Relaxed structures: In0.125Ga0.875As0.1875Sb0.8125/In0.5Al0.5As0.75Sb0.25 on GaSb(001)

Each layer is strained to the substrate's lattice, and an alloy is one quasirandom cell.

A superlattice of the two layers (Al12As24Ga20In16Sb24), relaxed in r2SCAN:
96
Lattice="8.6394 0 0 0 8.6394 0 0 0 35.7194" pbc="T T T"
In 8.597 8.633 0.576
Ga 8.634 4.326 0.68
Ga 4.348 4.332 0.815
Ga 4.382 8.631 0.765
Sb 2.193 0.089 2.223
Sb 2.12 4.249 2.228
Sb 6.543 4.348 2.319
Sb 6.473 8.612 2.374
Ga 2.061 2.167 3.834
Ga 6.587 2.175 3.842
In 2.072 6.491 3.861
Ga 6.574 6.465 3.913
As 0.004 2.158 5.281
Sb 4.321 2.166 5.273
Sb 4.398 6.482 5.419
As 8.561 6.489 5.383
Ga 8.623 0.021 6.689
Ga 8.627 4.308 6.678
Ga 4.329 4.273 6.841
Ga 4.332 0.055 6.861
Sb 2.114 0.024 8.299
Sb 6.525 0.038 8.319
Sb 2.129 4.305 8.275
Sb 6.511 4.29 8.292
Ga 2.161 6.472 9.791
Ga 6.483 6.473 9.786
Ga 2.067 2.18 9.861
Ga 6.581 2.177 9.866
As 8.634 2.235 11.248
Sb 4.338 2.153 11.327
Sb 0 6.406 11.285
Sb 4.325 6.485 11.356
Ga 8.622 4.2 12.738
In 8.634 0.114 12.809
Ga 4.34 0.023 12.911
Ga 4.349 4.295 12.876
Sb 2.115 4.212 14.283
Sb 6.538 4.283 14.385
Sb 6.436 0.02 14.518
Sb 2.221 0.105 14.465
Ga 2.095 2.229 16.009
Ga 6.545 2.192 16.029
In 2.069 6.414 15.973
Ga 6.564 6.436 15.952
As 0.01 2.182 17.391
As 8.527 6.452 17.435
Sb 4.308 2.284 17.509
Sb 4.42 6.338 17.497
In 0.022 8.638 18.912
In 8.588 4.315 18.998
In 4.265 8.619 19.063
Al 4.351 4.326 19.196
As 2.211 4.416 20.445
As 2.103 8.524 20.537
As 6.408 4.303 20.61
Sb 6.511 0.013 20.693
In 2.145 2.179 21.895
Al 2.153 6.439 21.89
Al 6.464 6.35 22.036
Al 6.465 2.287 22.068
As 0.04 6.349 23.256
As 4.257 6.458 23.308
As 4.357 2.172 23.392
As 8.572 2.273 23.379
Al 0.091 4.344 24.72
Al 4.223 4.322 24.671
In 0.041 8.597 24.732
Al 4.238 8.63 24.656
As 2.179 4.296 26.045
As 2.282 0.024 26.147
Sb 6.455 4.394 26.154
Sb 6.335 8.567 26.277
In 2.282 6.436 27.589
In 2.209 2.209 27.689
Al 6.319 6.434 27.811
In 6.453 2.203 27.893
Sb 8.595 6.471 29.144
As 0.072 2.182 29.275
As 4.345 6.347 29.265
As 4.263 2.276 29.378
In 4.254 8.6 30.707
In 0.101 0.05 30.8
Al 4.31 4.344 30.766
In 0.01 4.285 30.864
As 2.305 4.425 32.221
As 6.338 4.32 32.252
Sb 6.465 0.009 32.396
As 2.205 8.532 32.359
In 2.255 2.203 33.683
Al 6.417 2.317 33.719
Al 6.439 6.333 33.723
Al 2.218 6.428 33.685
As 0.013 6.333 34.921
As 8.549 2.309 34.965
As 4.327 6.45 35.12
As 4.445 2.191 35.205
